Relaxed structures: Fdd2 Sr3P4(010) on Pmn21 Cu3AsS4(010)

2 cells of Sr3P4(010) on 2 of Cu3AsS4(010), with [001] along [001]; the film is strained by +4.6% and +2.8% in the plane and −2.6% along its normal. The learned potential PET-MAD placed the film on the substrate, for up to three pairs of terminations. DFT then relaxed up to 6 Å on each side of the interface, with the rest of the substrate held and the rest of the film rigid, and the same atoms of each slab alone.

The interface (16 As, 48 Cu, 48 P, 64 S and 36 Sr atoms), relaxed in r2SCAN+rVV10:
212
Lattice="6.1074 0 0 0 14.6702 0 0 0 64" pbc="T T F"
S 0.669 1.859 7.285
S 0.67 5.47 7.287
S 0.669 9.194 7.285
S 0.67 12.805 7.287
Cu 2.725 1.772 8.002
Cu 2.726 5.554 8.003
Cu 2.725 9.107 8.002
Cu 2.726 12.889 8.003
S 3.825 3.664 8.262
S 3.825 10.999 8.262
As 6.079 3.664 8.368
As 6.079 10.999 8.368
Cu 0.078 7.332 8.495
Cu 0.078 14.667 8.495
S 3.882 7.331 8.601
S 3.882 14.666 8.601
Cu 3.032 3.666 10.437
Cu 3.032 11.001 10.437
S 0.753 3.672 10.489
S 0.753 11.007 10.489
S 0.798 -0.001 10.666
S 0.798 7.334 10.666
As 3.042 7.333 10.681
As 3.042 14.668 10.681
Cu 6.064 1.872 11.606
Cu 6.062 5.469 11.611
Cu 6.064 9.207 11.606
Cu 6.062 12.804 11.611
S 3.807 1.86 11.673
S 3.804 5.471 11.673
S 3.807 9.195 11.673
S 3.804 12.806 11.673
S 0.753 1.839 13.738
S 0.753 5.497 13.738
S 0.753 9.174 13.738
S 0.753 12.832 13.738
Cu 3.01 1.821 13.797
Cu 3.01 5.515 13.797
Cu 3.01 9.156 13.797
Cu 3.01 12.85 13.797
As 0.002 3.668 14.808
S 3.871 3.668 14.781
As 0.002 11.003 14.808
S 3.871 11.003 14.781
S 3.833 0 14.889
Cu 6.101 0 14.882
S 3.833 7.335 14.889
Cu 6.101 7.335 14.882
S 0.779 3.668 16.898
Cu 3.048 3.668 16.904
S 0.779 11.003 16.898
Cu 3.048 11.003 16.904
S 0.817 0 17.006
As 3.055 0 16.979
S 0.817 7.335 17.006
As 3.055 7.335 16.979
S 3.807 1.829 18.049
Cu 6.064 1.847 17.989
S 3.807 5.506 18.049
Cu 6.064 5.488 17.989
S 3.807 9.164 18.049
Cu 6.064 9.182 17.989
S 3.807 12.841 18.049
Cu 6.064 12.823 17.989
S 0.753 1.839 20.12
S 0.753 5.497 20.12
S 0.753 9.174 20.12
S 0.753 12.832 20.12
Cu 3.01 1.821 20.18
Cu 3.01 5.515 20.18
Cu 3.01 9.156 20.18
Cu 3.01 12.85 20.18
As 0.002 3.668 21.19
S 3.871 3.668 21.163
As 0.002 11.003 21.19
S 3.871 11.003 21.163
S 3.833 0 21.272
Cu 6.101 0 21.265
S 3.833 7.335 21.272
Cu 6.101 7.335 21.265
S 0.779 3.668 23.28
Cu 3.048 3.668 23.287
S 0.779 11.003 23.28
Cu 3.048 11.003 23.287
S 0.817 0 23.389
As 3.055 0 23.362
S 0.817 7.335 23.389
As 3.055 7.335 23.362
S 3.807 1.829 24.431
Cu 6.064 1.847 24.372
S 3.807 5.506 24.431
Cu 6.064 5.488 24.372
S 3.807 9.164 24.431
Cu 6.064 9.182 24.372
S 3.807 12.841 24.431
Cu 6.064 12.823 24.372
S 0.691 1.887 26.507
S 0.72 5.391 26.532
S 0.786 9.156 26.485
Cu 2.97 12.837 26.542
S 0.736 12.917 26.485
Cu 2.964 1.887 26.586
Cu 2.991 5.384 26.586
Cu 3.033 9.129 26.559
S 3.9 11.006 27.429
S 3.912 7.283 27.518
As 0.047 11.028 27.487
Cu 0.075 7.275 27.642
S 3.764 14.662 27.582
Cu 6.039 0.06 27.674
S 3.847 3.633 27.763
As 0.065 3.617 27.863
Cu 3.138 11.165 29.547
As 3.223 7.489 29.598
S 0.873 11.142 29.586
As 3.153 0.369 29.703
S 0.834 0.269 29.799
S 0.961 7.616 29.755
Cu 3.361 3.861 29.972
Cu 5.915 13.026 30.012
Cu 0.112 5.774 30.565
S 3.981 9.322 30.595
Cu 0.423 2.23 30.672
S 3.831 13.003 30.715
S 4.068 5.896 30.882
Cu 0.127 9.459 30.904
S 1.425 4.13 31.118
S 4.43 2.522 31.613
Sr 3.4 10.977 32.954
Sr 5.168 14.535 33.028
Sr 2.103 7.26 33.064
P 0.462 9.924 33.072
P 3.573 2.423 33.616
Sr 0.34 3.555 33.642
P 1.91 1.098 33.976
P 2.189 13.609 34.106
P 5.37 6.551 34.197
P 5.083 8.746 34.208
P 3.775 12.879 35.455
P 0.809 5.784 35.644
Sr 0.576 11.538 35.617
Sr 3.682 4.567 35.763
Sr 2.347 0.569 36.973
Sr 5.373 8.02 37.118
P 5.133 2.13 37.18
P 2.102 9.433 37.24
P 3.725 3.212 38.503
Sr 0.642 4.353 38.528
P 0.671 10.548 38.503
Sr 3.696 11.688 38.528
P 3.74 5.51 38.553
P 0.687 12.845 38.553
Sr 5.307 0.605 39.872
P 5.192 6.604 39.862
Sr 2.253 7.94 39.872
P 2.138 13.94 39.862
P 0.601 2.937 41.429
Sr 3.783 4.271 41.415
P 3.655 10.272 41.429
Sr 0.729 11.606 41.415
P 5.264 1.832 42.738
P 2.21 9.167 42.738
Sr 2.156 0.688 42.764
P 2.197 6.869 42.781
Sr 5.21 8.023 42.764
P 5.251 14.204 42.781
Sr 0.729 4.432 44.099
P 3.655 5.767 44.081
Sr 3.782 11.767 44.099
P 0.601 13.102 44.081
Sr 5.31 0.765 45.647
Sr 2.256 8.1 45.647
P 2.131 2.104 45.666
P 5.185 9.44 45.666
P 0.671 3.212 46.959
Sr 3.696 4.353 46.984
P 0.687 5.51 47.009
P 3.725 10.548 46.959
Sr 0.642 11.688 46.984
P 3.74 12.845 47.009
Sr 2.253 0.605 48.328
P 2.138 6.604 48.318
Sr 5.307 7.94 48.328
P 5.192 13.94 48.318
P 3.655 2.937 49.885
Sr 0.729 4.271 49.871
P 0.601 10.272 49.885
Sr 3.783 11.606 49.871
Sr 5.21 0.688 51.22
P 2.21 1.832 51.194
P 5.251 6.869 51.237
Sr 2.156 8.023 51.22
P 5.264 9.167 51.194
P 2.197 14.204 51.237
P 0.605 5.777 52.541
P 3.659 13.112 52.541
Sr 3.792 4.399 52.588
Sr 0.738 11.734 52.588
Sr 2.208 0.807 54.096
Sr 5.262 8.142 54.096
P 5.205 2.078 54.152
P 2.151 9.413 54.152
Sr 0.611 4.444 55.301
Sr 3.665 11.78 55.301
P 3.767 5.419 55.495
P 0.714 12.754 55.495
P 3.786 3.134 55.593
P 0.732 10.469 55.593
Sr 5.157 0.396 56.648
Sr 2.103 7.731 56.648
P 5.12 6.668 56.758
P 2.067 14.003 56.758

The strained slab of Fdd2 Sr3P4(010) alone (48 P and 36 Sr atoms), relaxed in r2SCAN+rVV10:
84
Lattice="6.1074 0 0 0 14.6702 0 0 0 38.4" pbc="T T F"
P 3.579 2.984 7.318
P 0.525 10.32 7.318
Sr 0.538 4.064 7.394
Sr 3.592 11.399 7.394
P 5.235 6.837 8.497
P 2.181 14.172 8.496
P 2.2 1.777 8.604
P 5.254 9.112 8.604
Sr 5.149 0.773 8.775
Sr 2.096 8.109 8.775
P 0.569 5.729 9.896
P 3.623 13.064 9.896
Sr 3.703 4.449 9.977
Sr 0.65 11.784 9.977
Sr 2.237 0.716 11.485
P 5.154 2.105 11.546
Sr 5.29 8.051 11.486
P 2.1 9.44 11.546
P 3.693 3.211 12.832
P 0.639 10.546 12.832
Sr 0.61 4.352 12.856
P 3.708 5.508 12.881
Sr 3.664 11.687 12.856
P 0.655 12.843 12.881
Sr 5.275 0.604 14.2
P 5.16 6.603 14.19
Sr 2.222 7.939 14.2
P 2.107 13.938 14.19
Sr 3.751 4.27 15.743
Sr 0.697 11.605 15.743
P 0.569 2.936 15.757
P 3.623 10.271 15.757
Sr 2.124 0.687 17.092
P 5.232 1.83 17.066
P 2.165 6.867 17.11
Sr 5.178 8.022 17.092
P 2.178 9.165 17.066
P 5.219 14.203 17.11
Sr 0.697 4.431 18.427
P 3.623 5.766 18.409
Sr 3.75 11.766 18.427
P 0.569 13.101 18.409
Sr 5.278 0.763 19.975
P 2.099 2.103 19.994
Sr 2.224 8.098 19.975
P 5.153 9.438 19.994
P 0.639 3.211 21.288
Sr 3.664 4.352 21.312
P 0.655 5.508 21.337
P 3.693 10.546 21.288
Sr 0.61 11.687 21.312
P 3.708 12.843 21.337
P 2.107 6.603 22.646
P 5.16 13.938 22.646
Sr 2.222 0.604 22.657
Sr 5.275 7.939 22.657
P 3.623 2.936 24.214
Sr 0.697 4.27 24.2
P 0.569 10.271 24.214
Sr 3.751 11.605 24.2
Sr 5.178 0.687 25.549
P 2.178 1.83 25.522
Sr 2.124 8.022 25.549
P 5.232 9.165 25.522
P 5.219 6.867 25.566
P 2.165 14.203 25.566
Sr 3.76 4.398 26.917
P 0.573 5.776 26.869
Sr 0.706 11.733 26.917
P 3.627 13.111 26.869
Sr 2.176 0.806 28.425
Sr 5.23 8.141 28.425
P 5.173 2.077 28.48
P 2.119 9.412 28.48
Sr 0.579 4.443 29.629
Sr 3.633 11.778 29.629
P 3.736 5.418 29.823
P 0.682 12.753 29.823
P 3.754 3.132 29.922
P 0.7 10.467 29.922
Sr 5.125 0.394 30.976
Sr 2.071 7.729 30.976
P 5.088 6.667 31.087
P 2.035 14.002 31.087
